Relaxed structures from a DFT study of these cases:
- MoCl5 adsorbed on a full inhibitor layer of aniline (bound by aniline → C6H6N* + H*; 1.4 per nm²) on dried amorphous SiO2, with strained, exposed Si and 1.4 free OH per nm²
- the reaction MoCl5 → MoCl4* + Cl* at a full inhibitor layer of aniline (bound by aniline → C6H6N* + H*; 1.4 per nm²) on dried amorphous SiO2, with strained, exposed Si and 1.4 free OH per nm²
- the reaction [C6H5N]H* + MoCl5 → [C6H5N]MoCl4* + HCl at a full inhibitor layer of aniline (bound by aniline → C6H6N* + H*; 1.4 per nm²) on dried amorphous SiO2, with strained, exposed Si and 1.4 free OH per nm²
- MoCl5 adsorbed on a full inhibitor layer of aniline (bound by aniline → C6H6N* + H*; 1.4 per nm²), less one molecule per cell, on dried amorphous SiO2, with strained, exposed Si and 1.4 free OH per nm²
- the reaction [C6H5N]H* + MoCl5 → [C6H5N]MoCl4* + HCl at a full inhibitor layer of aniline (bound by aniline → C6H6N* + H*; 1.4 per nm²), less one molecule per cell, on dried amorphous SiO2, with strained, exposed Si and 1.4 free OH per nm²
- the reaction MoCl5 → MoCl4* + Cl* at a full inhibitor layer of aniline (bound by aniline → C6H6N* + H*; 1.4 per nm²), less one molecule per cell, on dried amorphous SiO2, with strained, exposed Si and 1.4 free OH per nm²

They can include metastable forms and reference structures, such as a clean host or a free molecule. Learned potentials proposed many of the starting structures, and made any amorphous part.

A slab (C12Cl5H22MoN2O58Si29, net moment 1 μB), relaxed in r2SCAN+rVV10 with the first 34 atoms held:
129
Lattice="12.0481 0 0 -0.1842 12.0409 0 0 0 27.5" pbc="T T F"
H 6.495 8.504 6
H 1.397 2.37 6.221
H 5.891 4.253 6.189
H 11.44 11.547 6.235
O 0.269 11.591 6.618
O 0.771 2.226 6.933
O 8.161 3.645 7.092
H 10.633 4.226 7.212
Si 6.606 3.958 7.436
Si 6.571 8.685 7.449
Si 0.771 0.764 7.654
O 7.192 10.182 7.743
H 2.94 4.14 7.884
Si 9.444 3.98 8.027
O 5.941 2.668 8.148
O 7.549 7.546 8.092
O 5.076 8.57 8.086
O 2.237 0.405 8.21
O 6.488 5.182 8.481
O 9.145 0.083 8.704
O 11.695 0.874 8.784
O 9.067 5.368 8.81
O 3.884 10.753 8.875
O 9.703 2.679 8.951
Si 7.654 6.183 8.968
Si 7.948 10.878 9
Si 3.326 0.06 9.347
Si 10.2 1.178 9.301
Si 4.285 9.267 9.312
O 8.806 9.659 9.647
O 2.968 8.441 9.835
O 6.863 11.426 10.101
O 5.329 9.28 10.562
O 2.308 11.819 10.685
Si 3.033 4.3 9.316
O 3.082 5.896 9.42
O 4.474 1.159 9.664
Si 5.362 2.512 9.658
O 4.383 3.737 9.997
O 1.81 3.598 10.117
O 7.34 6.417 10.545
Si 2.867 7.008 10.54
O 6.549 2.647 10.762
O 10.337 1.104 10.909
O 1.396 6.729 11.167
Si 9.184 9.492 11.221
O 11.76 3.271 11.529
O 10.649 10.071 11.502
Si 1.33 3.31 11.637
O 4.124 7.03 11.577
O 9.017 7.972 11.711
Si 7.087 11.49 11.718
O 9.054 3.195 11.754
Si 10.467 2.385 11.902
Si 4.961 8.397 11.921
Si 7.611 2.469 11.964
Si 7.682 7.085 11.977
Si 1.995 0.28 12.127
O 7.903 0.887 12.06
O 8.153 10.362 12.103
O 1.986 1.919 12.194
O 0.298 11.847 12.351
O 6.405 7.966 12.506
O 1.757 4.57 12.595
Si 1.162 6.1 12.645
O 5.847 11.291 12.746
Si 11.372 10.657 12.821
O 3.984 9.243 12.886
O 11.699 6.023 13.231
O 8.009 6.05 13.18
O 2.707 11.585 13.255
O 10.728 1.905 13.419
O 7.091 2.891 13.448
O 0.137 9.393 13.395
O 1.867 7.228 13.585
O 10.352 11.346 13.893
Si 3.311 10.247 13.968
Si 1.055 8.443 14.328
H 0.996 1.529 14.4
Si 5.862 11.369 14.393
Si 10.227 0.795 14.482
H 5.33 4.56 14.549
O 8.663 1.089 14.747
Si 8.423 6.462 14.708
O 6.106 0.877 14.84
Si 7.297 1.955 14.772
H 7.746 8.721 14.78
Si 11.478 6.189 14.862
O 8.437 8.056 14.916
O 2.207 9.454 14.864
O 4.48 10.758 14.946
H 2.945 5.12 14.953
O 7.108 10.503 14.97
H 3.102 2.615 15.058
O 9.91 5.974 15.113
C 5.055 5.352 15.237
O 0.021 7.658 15.314
C 1.155 1.822 15.427
C 3.723 5.673 15.461
H 0.175 4.179 15.638
O 0.318 5.13 15.694
C 2.333 2.44 15.803
N 7.417 5.58 15.834
H 7.512 10.838 15.785
H 7.326 3.954 15.916
C 6.045 6.028 15.941
N 10.972 1.056 16.009
O 7.203 2.933 16.075
C 0.136 1.592 16.372
C 3.38 6.673 16.362
H 2.336 6.88 16.564
H 10.318 0.962 16.785
H 7.852 5.67 16.754
C 5.711 7.072 16.799
C 4.376 7.393 17.009
C 2.528 2.859 17.122
H 6.495 7.602 17.329
H 3.421 3.404 17.396
Cl 8.315 0.208 17.741
C 0.372 1.95 17.717
H 4.118 8.193 17.692
Cl 5.293 1.285 17.807
C 1.547 2.582 18.074
Cl 9.294 3.385 18.063
Mo 7.246 2.326 18.286
H 11.66 1.733 18.459
Cl 6.163 4.317 18.726
H 1.702 2.873 19.106
Cl 7.415 1.841 20.472

A slab (C12Cl5H22MoN2O58Si29, net moment 1 μB), relaxed in r2SCAN+rVV10 with the first 34 atoms held:
129
Lattice="12.0481 0 0 -0.1842 12.0409 0 0 0 27.5" pbc="T T F"
H 6.495 8.504 6
H 1.397 2.37 6.221
H 5.891 4.253 6.189
H 11.44 11.547 6.235
O 0.269 11.591 6.618
O 0.771 2.226 6.933
O 8.161 3.645 7.092
H 10.633 4.226 7.212
Si 6.606 3.958 7.436
Si 6.571 8.685 7.449
Si 0.771 0.764 7.654
O 7.192 10.182 7.743
H 2.94 4.14 7.884
Si 9.444 3.98 8.027
O 5.941 2.668 8.148
O 7.549 7.546 8.092
O 5.076 8.57 8.086
O 2.237 0.405 8.21
O 6.488 5.182 8.481
O 9.145 0.083 8.704
O 11.695 0.874 8.784
O 9.067 5.368 8.81
O 3.884 10.753 8.875
O 9.703 2.679 8.951
Si 7.654 6.183 8.968
Si 7.948 10.878 9
Si 3.326 0.06 9.347
Si 10.2 1.178 9.301
Si 4.285 9.267 9.312
O 8.806 9.659 9.647
O 2.968 8.441 9.835
O 6.863 11.426 10.101
O 5.329 9.28 10.562
O 2.308 11.819 10.685
Si 3.032 4.3 9.316
O 3.081 5.896 9.421
O 4.474 1.159 9.663
Si 5.362 2.512 9.658
O 4.383 3.737 9.997
O 1.81 3.598 10.117
O 7.34 6.417 10.545
Si 2.866 7.008 10.541
O 6.55 2.647 10.761
O 10.338 1.105 10.908
O 1.396 6.729 11.17
Si 9.184 9.493 11.222
O 11.761 3.271 11.53
O 10.648 10.072 11.504
Si 1.33 3.31 11.637
O 4.124 7.03 11.578
O 9.016 7.973 11.711
Si 7.087 11.491 11.718
O 9.055 3.196 11.752
Si 10.468 2.386 11.902
Si 4.961 8.397 11.921
Si 7.612 2.47 11.963
Si 7.682 7.086 11.976
Si 1.995 0.28 12.127
O 7.905 0.887 12.058
O 8.152 10.362 12.102
O 1.988 1.92 12.192
O 0.298 11.849 12.351
O 6.405 7.966 12.506
O 1.759 4.57 12.595
Si 1.163 6.1 12.648
O 5.847 11.294 12.746
Si 11.372 10.659 12.822
O 3.984 9.245 12.885
O 11.701 6.021 13.236
O 8.009 6.051 13.179
O 2.706 11.584 13.255
O 10.726 1.906 13.419
O 7.09 2.892 13.446
O 0.139 9.395 13.396
O 1.867 7.228 13.588
O 10.352 11.348 13.895
Si 3.311 10.248 13.969
Si 1.056 8.443 14.329
H 0.986 1.527 14.388
Si 5.862 11.373 14.393
Si 10.226 0.797 14.483
H 5.311 4.547 14.568
O 8.662 1.092 14.747
Si 8.418 6.462 14.709
O 6.105 0.881 14.84
Si 7.296 1.959 14.772
H 7.738 8.719 14.781
Si 11.475 6.191 14.866
O 8.43 8.055 14.919
O 2.21 9.452 14.865
O 4.48 10.759 14.945
H 3.103 2.599 15.031
H 2.93 5.115 14.981
O 7.108 10.507 14.972
O 9.906 5.977 15.114
C 5.043 5.346 15.25
O 0.02 7.66 15.314
C 1.155 1.817 15.415
C 3.712 5.671 15.479
H 0.141 4.187 15.681
O 0.311 5.133 15.704
C 2.338 2.431 15.782
N 7.41 5.578 15.832
H 7.523 10.852 15.777
H 7.322 3.966 15.91
C 6.038 6.027 15.942
N 10.973 1.061 16.008
O 7.202 2.94 16.072
C 0.14 1.595 16.365
C 3.376 6.679 16.375
H 2.334 6.889 16.581
H 10.32 0.97 16.785
H 7.843 5.667 16.753
C 5.71 7.078 16.793
C 4.378 7.401 17.01
C 2.541 2.856 17.097
H 6.499 7.61 17.315
H 3.436 3.401 17.363
Cl 8.324 0.211 17.742
C 0.382 1.96 17.707
H 4.125 8.206 17.69
Cl 5.306 1.299 17.813
Cl 9.309 3.391 18.034
C 1.562 2.59 18.055
Mo 7.263 2.336 18.282
H 11.673 1.751 18.454
Cl 6.184 4.33 18.731
H 1.722 2.889 19.083
Cl 7.453 1.862 20.468

A slab (C12Cl5H22MoN2O58Si29, net moment 1 μB), relaxed in r2SCAN+rVV10 with the first 34 atoms held:
129
Lattice="12.0481 0 0 -0.1842 12.0409 0 0 0 27.5" pbc="T T F"
H 6.495 8.504 6
H 1.397 2.37 6.221
H 5.891 4.253 6.189
H 11.44 11.547 6.235
O 0.269 11.591 6.618
O 0.771 2.226 6.933
O 8.161 3.645 7.092
H 10.633 4.226 7.212
Si 6.606 3.958 7.436
Si 6.571 8.685 7.449
Si 0.771 0.764 7.654
O 7.192 10.182 7.743
H 2.94 4.14 7.884
Si 9.444 3.98 8.027
O 5.941 2.668 8.148
O 7.549 7.546 8.092
O 5.076 8.57 8.086
O 2.237 0.405 8.21
O 6.488 5.182 8.481
O 9.145 0.083 8.704
O 11.695 0.874 8.784
O 9.067 5.368 8.81
O 3.884 10.753 8.875
O 9.703 2.679 8.951
Si 7.654 6.183 8.968
Si 7.948 10.878 9
Si 3.326 0.06 9.347
Si 10.2 1.178 9.301
Si 4.285 9.267 9.312
O 8.806 9.659 9.647
O 2.968 8.441 9.835
O 6.863 11.426 10.101
O 5.329 9.28 10.562
O 2.308 11.819 10.685
Si 2.996 4.283 9.338
O 2.899 5.869 9.545
O 4.46 1.175 9.662
Si 5.355 2.524 9.655
O 4.387 3.768 9.98
O 1.819 3.493 10.127
O 7.352 6.378 10.564
Si 2.826 7.041 10.624
O 6.558 2.64 10.737
O 10.371 1.073 10.896
Si 9.214 9.5 11.215
O 1.414 6.885 11.417
O 11.739 3.272 11.534
Si 1.304 3.274 11.649
O 4.138 7.034 11.594
O 9.058 7.958 11.617
O 10.69 10.009 11.578
O 9.074 3.158 11.744
Si 7.105 11.5 11.718
Si 10.478 2.338 11.915
Si 7.621 2.453 11.939
Si 4.995 8.395 11.907
O 7.962 0.882 12.016
Si 7.724 7.114 11.954
O 8.162 10.352 12.09
Si 2.027 0.238 12.154
O 1.89 1.867 12.232
O 6.439 7.976 12.476
O 0.448 11.581 12.52
O 1.763 4.559 12.578
Si 1.068 6.04 12.767
O 5.881 11.376 12.771
O 4.05 9.25 12.878
Si 11.362 10.533 12.954
O 11.557 5.72 13.098
O 2.919 11.684 13.198
O 8.094 6.251 13.282
O 10.84 1.736 13.359
O 7.043 2.865 13.392
O -0.093 9.199 13.687
O 1.565 7.06 13.948
Si 3.438 10.327 13.914
H 5.837 5.715 14.041
O 10.323 11.279 13.951
O 9.829 4.084 14.339
H 3.645 4.674 14.405
Si 5.945 11.45 14.435
Si 10.242 0.76 14.497
H 1.018 1.423 14.482
Si 10.882 5.287 14.515
Si 1.082 8.494 14.537
O 8.581 8.551 14.511
O 8.7 1.154 14.719
Si 8.552 6.928 14.696
O 2.271 9.551 14.714
H 7.527 9.848 14.714
Si 7.339 2.019 14.763
O 6.133 0.954 14.932
C 5.493 5.531 15.05
O 7.221 10.715 15.042
O 4.569 10.777 14.955
H 9.217 3.919 15.075
O 10.096 6.575 15.097
H 9.231 8.991 15.09
H 3.372 1.467 15.22
C 4.257 4.934 15.261
C 1.266 1.249 15.52
Cl 0.283 4.735 15.829
C 2.584 1.298 15.943
N 10.953 1.015 16.032
O 7.538 3.046 15.996
N 7.6 6.371 15.992
C 6.314 5.85 16.141
O 0.524 8.18 16.054
H 6.858 3.711 16.175
C 0.231 1.043 16.441
C 3.807 4.652 16.547
H 2.852 4.171 16.704
H 10.299 0.953 16.801
H 8.057 6.52 16.885
Cl 10.166 9.673 17.062
C 2.902 1.147 17.29
C 5.853 5.566 17.435
H 3.935 1.183 17.612
C 4.613 4.978 17.632
Mo 11.897 8.187 17.726
C 0.554 0.907 17.798
C 1.876 0.96 18.211
H 6.482 5.81 18.285
H 11.808 0.75 18.52
Cl 10.3 6.754 18.461
H 4.277 4.769 18.64
Cl 1.467 6.767 18.555
Cl 0.506 9.749 19.189
H 2.107 0.847 19.264

A slab (C12Cl5H22MoN2O58Si29, net moment 1 μB), relaxed in r2SCAN+rVV10 with the first 34 atoms held:
129
Lattice="12.0481 0 0 -0.1842 12.0409 0 0 0 27.5" pbc="T T F"
H 6.495 8.504 6
H 1.397 2.37 6.221
H 5.891 4.253 6.189
H 11.44 11.547 6.235
O 0.269 11.591 6.618
O 0.771 2.226 6.933
O 8.161 3.645 7.092
H 10.633 4.226 7.212
Si 6.606 3.958 7.436
Si 6.571 8.685 7.449
Si 0.771 0.764 7.654
O 7.192 10.182 7.743
H 2.94 4.14 7.884
Si 9.444 3.98 8.027
O 5.941 2.668 8.148
O 7.549 7.546 8.092
O 5.076 8.57 8.086
O 2.237 0.405 8.21
O 6.488 5.182 8.481
O 9.145 0.083 8.704
O 11.695 0.874 8.784
O 9.067 5.368 8.81
O 3.884 10.753 8.875
O 9.703 2.679 8.951
Si 7.654 6.183 8.968
Si 7.948 10.878 9
Si 3.326 0.06 9.347
Si 10.2 1.178 9.301
Si 4.285 9.267 9.312
O 8.806 9.659 9.647
O 2.968 8.441 9.835
O 6.863 11.426 10.101
O 5.329 9.28 10.562
O 2.308 11.819 10.685
Si 2.989 4.279 9.337
O 2.896 5.867 9.533
O 4.46 1.174 9.661
Si 5.355 2.525 9.657
O 4.379 3.765 9.98
O 1.808 3.497 10.133
O 7.348 6.38 10.562
Si 2.837 7.036 10.614
O 6.548 2.645 10.75
O 10.359 1.074 10.896
Si 9.211 9.498 11.217
O 1.427 6.887 11.41
O 11.731 3.267 11.556
O 4.152 7.021 11.576
O 9.049 7.957 11.625
O 10.687 10.007 11.587
Si 1.297 3.273 11.656
Si 7.099 11.497 11.716
O 9.06 3.157 11.755
Si 10.462 2.336 11.919
Si 4.992 8.39 11.903
O 7.932 0.884 12.04
Si 7.603 2.46 11.964
Si 7.716 7.108 11.957
O 8.169 10.362 12.09
Si 2.026 0.234 12.155
O 1.885 1.863 12.234
O 6.434 7.975 12.481
O 0.444 11.578 12.527
O 1.76 4.558 12.584
O 5.863 11.333 12.747
Si 1.091 6.052 12.763
O 4.02 9.23 12.862
Si 11.362 10.526 12.963
O 11.575 5.777 13.099
O 2.917 11.679 13.202
O 8.078 6.219 13.273
O 10.806 1.702 13.355
O 7.036 2.888 13.416
O -0.087 9.187 13.683
O 1.606 7.068 13.941
Si 3.435 10.315 13.908
O 10.327 11.257 13.984
H 5.833 5.583 14.089
O 9.937 4.037 14.357
Si 5.943 11.425 14.409
Si 10.204 0.737 14.502
H 1.011 1.34 14.489
H 3.625 4.587 14.506
Si 10.924 5.301 14.513
Si 1.094 8.491 14.529
O 8.55 8.513 14.509
O 8.672 1.165 14.733
Si 8.526 6.888 14.695
O 2.267 9.558 14.724
H 7.521 9.829 14.705
Si 7.297 2.023 14.786
O 6.104 0.929 14.875
O 4.582 10.734 14.943
H 10.077 3.344 15.014
O 7.235 10.711 15.012
C 5.475 5.475 15.104
O 10.073 6.548 15.079
H 9.212 8.952 15.073
H 3.355 1.379 15.27
C 4.233 4.902 15.347
C 1.235 1.243 15.543
Cl 0.325 4.797 15.848
N 10.901 1.123 16.019
C 2.548 1.287 15.987
N 7.578 6.359 16.005
O 0.519 8.16 16.04
O 7.386 2.956 16.09
H 6.778 3.699 16.18
C 6.291 5.861 16.18
C 0.181 1.136 16.454
C 3.775 4.707 16.646
H 10.239 1.09 16.783
H 2.82 4.235 16.829
H 8.053 6.506 16.889
Cl 10.175 9.703 17.024
C 2.836 1.231 17.348
C 5.816 5.672 17.487
H 3.864 1.266 17.687
C 4.575 5.104 17.713
Mo 11.909 8.243 17.712
C 0.473 1.092 17.821
C 1.789 1.141 18.258
H 6.441 5.972 18.322
H 11.71 1.012 18.537
Cl 10.314 6.821 18.467
Cl 1.471 6.851 18.6
H 4.23 4.962 18.73
Cl 0.543 9.866 19.094
H 1.996 1.103 19.321

A slab (C12H22N2O58Si29), relaxed in r2SCAN+rVV10 with the first 34 atoms held:
123
Lattice="12.0481 0 0 -0.1842 12.0409 0 0 0 27.5" pbc="T T F"
H 6.495 8.504 6
H 1.397 2.37 6.221
H 5.891 4.253 6.189
H 11.44 11.547 6.235
O 0.269 11.591 6.618
O 0.771 2.226 6.933
O 8.161 3.645 7.092
H 10.633 4.226 7.212
Si 6.606 3.958 7.436
Si 6.571 8.685 7.449
Si 0.771 0.764 7.654
O 7.192 10.182 7.743
H 2.94 4.14 7.884
Si 9.444 3.98 8.027
O 5.941 2.668 8.148
O 7.549 7.546 8.092
O 5.076 8.57 8.086
O 2.237 0.405 8.21
O 6.488 5.182 8.481
O 9.145 0.083 8.704
O 11.695 0.874 8.784
O 9.067 5.368 8.81
O 3.884 10.753 8.875
O 9.703 2.679 8.951
Si 7.654 6.183 8.968
Si 7.948 10.878 9
Si 3.326 0.06 9.347
Si 10.2 1.178 9.301
Si 4.285 9.267 9.312
O 8.806 9.659 9.647
O 2.968 8.441 9.835
O 6.863 11.426 10.101
O 5.329 9.28 10.562
O 2.308 11.819 10.685
Si 3.022 4.292 9.326
O 3.019 5.887 9.454
O 4.468 1.164 9.66
Si 5.36 2.512 9.656
O 4.391 3.748 9.993
O 1.82 3.562 10.135
O 7.33 6.379 10.55
Si 2.847 7.016 10.566
O 6.548 2.61 10.762
O 10.365 1.102 10.905
Si 9.181 9.496 11.225
O 1.397 6.763 11.253
O 11.763 3.267 11.555
O 4.13 7.025 11.573
O 9.038 7.953 11.61
O 10.625 10.084 11.58
O 9.058 3.193 11.72
Si 1.332 3.297 11.66
Si 7.088 11.494 11.712
Si 7.636 2.432 11.94
Si 10.467 2.381 11.902
Si 7.71 7.09 11.95
Si 4.978 8.383 11.913
O 7.981 0.859 12.027
Si 2.005 0.268 12.137
O 8.109 10.324 12.11
O 1.982 1.904 12.222
O 0.32 11.809 12.388
O 6.426 7.957 12.484
O 1.755 4.562 12.609
Si 1.184 6.094 12.725
O 5.831 11.399 12.735
O 4.021 9.235 12.892
Si 11.387 10.636 12.892
O 8.101 6.147 13.207
O 2.743 11.571 13.249
O 10.674 1.903 13.426
O 7.123 2.816 13.425
O 11.734 6.02 13.357
O 0.154 9.364 13.457
O 1.918 7.202 13.67
H 4.056 3.933 13.798
H 6.277 4.961 13.863
Si 3.347 10.238 13.97
O 10.41 11.361 13.994
Si 1.101 8.429 14.39
Si 5.866 11.426 14.387
Si 10.239 0.821 14.54
O 8.789 8.411 14.508
H 8.053 9.046 14.544
C 4.313 4.586 14.624
H 1.057 0.727 14.652
C 5.574 5.165 14.654
Si 8.475 6.828 14.656
O 8.643 0.989 14.817
Si 7.327 1.969 14.805
O 6.1 0.913 14.909
O 2.26 9.452 14.887
O 4.523 10.748 14.943
Si 11.448 6.238 14.973
O 7.116 10.555 14.963
H 7.923 11.076 15.063
O 9.861 6.186 15.198
H 3.372 1.182 15.369
O 0.1 7.66 15.416
C 1.248 1.154 15.628
H 2.405 4.393 15.598
C 3.388 4.838 15.626
C 5.944 6.003 15.711
N 7.225 6.561 15.792
H 11.81 4.207 15.899
O 0.116 5.1 15.872
C 2.549 1.401 16.039
H 6.881 3.756 16.037
N 10.905 1.195 16.063
O 7.434 2.962 16.063
C 0.171 1.439 16.469
C 3.745 5.683 16.672
C 5.007 6.257 16.722
H 7.361 7.064 16.659
H 10.218 1.419 16.769
C 2.803 1.934 17.297
H 3.029 5.896 17.458
H 5.274 6.916 17.542
H 3.82 2.135 17.608
C 0.428 1.986 17.73
C 1.734 2.226 18.136
H 11.647 2.216 18.392
H 1.914 2.65 19.116

A slab (C12Cl5H22MoN2O58Si29, net moment 1 μB), relaxed in r2SCAN+rVV10 with the first 34 atoms held:
129
Lattice="12.0481 0 0 -0.1842 12.0409 0 0 0 27.5" pbc="T T F"
H 6.495 8.504 6
H 1.397 2.37 6.221
H 5.891 4.253 6.189
H 11.44 11.547 6.235
O 0.269 11.591 6.618
O 0.771 2.226 6.933
O 8.161 3.645 7.092
H 10.633 4.226 7.212
Si 6.606 3.958 7.436
Si 6.571 8.685 7.449
Si 0.771 0.764 7.654
O 7.192 10.182 7.743
H 2.94 4.14 7.884
Si 9.444 3.98 8.027
O 5.941 2.668 8.148
O 7.549 7.546 8.092
O 5.076 8.57 8.086
O 2.237 0.405 8.21
O 6.488 5.182 8.481
O 9.145 0.083 8.704
O 11.695 0.874 8.784
O 9.067 5.368 8.81
O 3.884 10.753 8.875
O 9.703 2.679 8.951
Si 7.654 6.183 8.968
Si 7.948 10.878 9
Si 3.326 0.06 9.347
Si 10.2 1.178 9.301
Si 4.285 9.267 9.312
O 8.806 9.659 9.647
O 2.968 8.441 9.835
O 6.863 11.426 10.101
O 5.329 9.28 10.562
O 2.308 11.819 10.685
Si 3.023 4.292 9.324
O 3.056 5.89 9.443
O 4.476 1.159 9.663
Si 5.366 2.511 9.663
O 4.382 3.736 9.995
O 1.804 3.589 10.13
O 7.324 6.379 10.554
Si 2.857 7.013 10.553
O 6.549 2.639 10.775
O 10.363 1.11 10.903
O 1.398 6.751 11.215
Si 9.178 9.482 11.219
O 10.636 10.056 11.525
O 11.758 3.28 11.572
O 4.12 7.038 11.586
O 9.017 7.943 11.638
Si 1.328 3.307 11.656
Si 7.098 11.494 11.717
O 9.06 3.188 11.784
Si 10.474 2.369 11.925
Si 4.964 8.4 11.918
O 7.971 0.87 11.996
Si 7.622 2.441 11.971
Si 7.68 7.086 11.961
Si 1.995 0.283 12.124
O 8.124 10.325 12.106
O 1.981 1.915 12.203
O 0.312 11.813 12.335
O 6.408 7.965 12.495
O 1.781 4.567 12.605
Si 1.196 6.093 12.688
Si 11.409 10.615 12.826
O 5.864 11.383 12.772
O 4.017 9.263 12.897
O 8.027 6.135 13.243
O 2.725 11.599 13.248
O 11.744 6.027 13.307
O 0.208 9.342 13.337
O 10.732 1.841 13.422
O 7.084 2.786 13.463
O 1.931 7.198 13.638
Si 3.333 10.272 13.966
O 10.447 11.283 13.956
Si 1.111 8.44 14.33
Si 5.876 11.404 14.42
Si 10.25 0.735 14.504
O 8.774 8.375 14.499
H 8.084 9.069 14.511
Si 8.555 6.794 14.64
H 1.086 0.691 14.685
O 8.657 0.906 14.681
H 5.706 4.873 14.717
Si 7.387 1.905 14.816
Si 11.509 6.233 14.928
O 2.24 9.472 14.866
O 7.092 10.452 14.939
O 6.142 0.874 14.995
O 4.484 10.795 14.956
H 3.243 4.876 15.113
O 9.917 6.113 15.145
H 3.314 1.584 15.235
C 5.228 5.65 15.303
O 0.085 7.695 15.349
C 3.868 5.651 15.541
C 1.216 1.322 15.555
O 0.286 5.167 15.803
H 7.503 10.735 15.775
C 2.471 1.819 15.875
C 6.014 6.65 15.892
N 10.896 1.102 16.039
H 0.023 4.258 15.984
N 7.421 6.476 15.957
O 7.686 2.857 16.061
C 0.11 1.592 16.366
C 3.292 6.627 16.36
H 2.233 6.574 16.577
C 5.43 7.692 16.617
H 7.058 3.291 16.659
H 10.2 1.259 16.756
C 4.06 7.664 16.863
C 2.653 2.591 17.018
H 6.049 8.503 16.987
H 3.633 2.975 17.273
H 3.605 8.454 17.446
C 0.299 2.371 17.515
C 1.561 2.858 17.835
Mo 7.828 6.314 17.802
Cl 9.387 8.097 17.751
H 8.538 9.979 17.925
Cl 8.004 11.186 17.884
H 11.5 2.578 18.163
Cl 6.343 4.526 18.221
Cl 9.571 4.979 18.296
H 1.686 3.457 18.729
Cl 6.873 7.324 19.603

A slab (C12Cl4H21MoN2O58Si29, net moment 1 μB), relaxed in r2SCAN+rVV10 with the first 34 atoms held:
127
Lattice="12.0481 0 0 -0.1842 12.0409 0 0 0 27.5" pbc="T T F"
H 6.495 8.504 6
H 1.397 2.37 6.221
H 5.891 4.253 6.189
H 11.44 11.547 6.235
O 0.269 11.591 6.618
O 0.771 2.226 6.933
O 8.161 3.645 7.092
H 10.633 4.226 7.212
Si 6.606 3.958 7.436
Si 6.571 8.685 7.449
Si 0.771 0.764 7.654
O 7.192 10.182 7.743
H 2.94 4.14 7.884
Si 9.444 3.98 8.027
O 5.941 2.668 8.148
O 7.549 7.546 8.092
O 5.076 8.57 8.086
O 2.237 0.405 8.21
O 6.488 5.182 8.481
O 9.145 0.083 8.704
O 11.695 0.874 8.784
O 9.067 5.368 8.81
O 3.884 10.753 8.875
O 9.703 2.679 8.951
Si 7.654 6.183 8.968
Si 7.948 10.878 9
Si 3.326 0.06 9.347
Si 10.2 1.178 9.301
Si 4.285 9.267 9.312
O 8.806 9.659 9.647
O 2.968 8.441 9.835
O 6.863 11.426 10.101
O 5.329 9.28 10.562
O 2.308 11.819 10.685
Si 3.02 4.294 9.323
O 3.047 5.891 9.44
O 4.474 1.161 9.663
Si 5.364 2.515 9.663
O 4.381 3.741 9.992
O 1.805 3.586 10.131
O 7.326 6.387 10.551
Si 2.853 7.013 10.553
O 6.541 2.645 10.781
O 10.369 1.111 10.902
O 1.397 6.752 11.22
Si 9.167 9.487 11.226
O 10.624 10.068 11.533
O 11.764 3.279 11.575
O 4.119 7.033 11.582
Si 1.334 3.307 11.659
O 9.012 7.95 11.653
Si 7.091 11.506 11.714
O 9.063 3.2 11.754
Si 10.471 2.378 11.913
Si 4.965 8.393 11.914
O 7.981 0.877 11.98
Si 7.631 2.448 11.962
Si 7.68 7.079 11.966
Si 2.003 0.285 12.127
O 8.113 10.335 12.113
O 1.989 1.916 12.207
O 0.316 11.82 12.337
O 6.404 7.956 12.497
O 1.782 4.567 12.607
Si 1.193 6.092 12.692
Si 11.418 10.616 12.824
O 5.853 11.42 12.767
O 4.017 9.26 12.889
O 8.019 6.094 13.22
O 11.739 6.029 13.303
O 0.219 9.342 13.323
O 2.73 11.597 13.252
O 10.699 1.853 13.417
O 7.129 2.785 13.468
O 1.929 7.194 13.644
Si 3.335 10.263 13.963
O 10.471 11.285 13.972
Si 1.108 8.438 14.329
Si 5.866 11.421 14.421
Si 10.258 0.74 14.499
O 8.643 8.319 14.523
H 7.91 8.954 14.623
H 1.075 0.623 14.748
O 8.647 0.82 14.666
Si 8.5 6.725 14.651
Si 7.409 1.889 14.813
H 5.559 4.73 14.788
Si 11.488 6.24 14.924
O 2.239 9.47 14.864
O 6.133 0.897 14.98
O 7.069 10.482 15.002
O 4.498 10.769 14.953
O 9.9 6.11 15.137
H 7.903 10.965 15.089
H 3.106 4.854 15.229
H 3.311 1.479 15.32
O 0.063 7.705 15.336
C 5.126 5.547 15.353
C 1.201 1.278 15.602
C 3.772 5.617 15.614
O 0.273 5.178 15.798
C 2.461 1.752 15.936
N 7.368 6.326 15.931
C 5.966 6.534 15.888
N 10.864 1.139 16.04
H -0.011 4.286 16.022
O 7.788 2.805 16.056
C 0.086 1.604 16.38
C 3.254 6.645 16.409
H 2.198 6.645 16.646
C 5.44 7.625 16.589
H 10.149 1.399 16.708
H 7.197 3.258 16.689
C 4.074 7.661 16.865
H 6.099 8.428 16.906
C 2.639 2.554 17.059
H 3.623 2.922 17.323
H 3.665 8.486 17.434
C 0.269 2.412 17.509
C 1.537 2.876 17.841
Mo 7.715 6.276 17.808
Cl 9.035 8.177 17.766
H 11.463 2.66 18.132
Cl 6.345 4.341 18.18
Cl 9.537 5.053 18.327
H 1.657 3.499 18.72
Cl 6.63 7.113 19.625
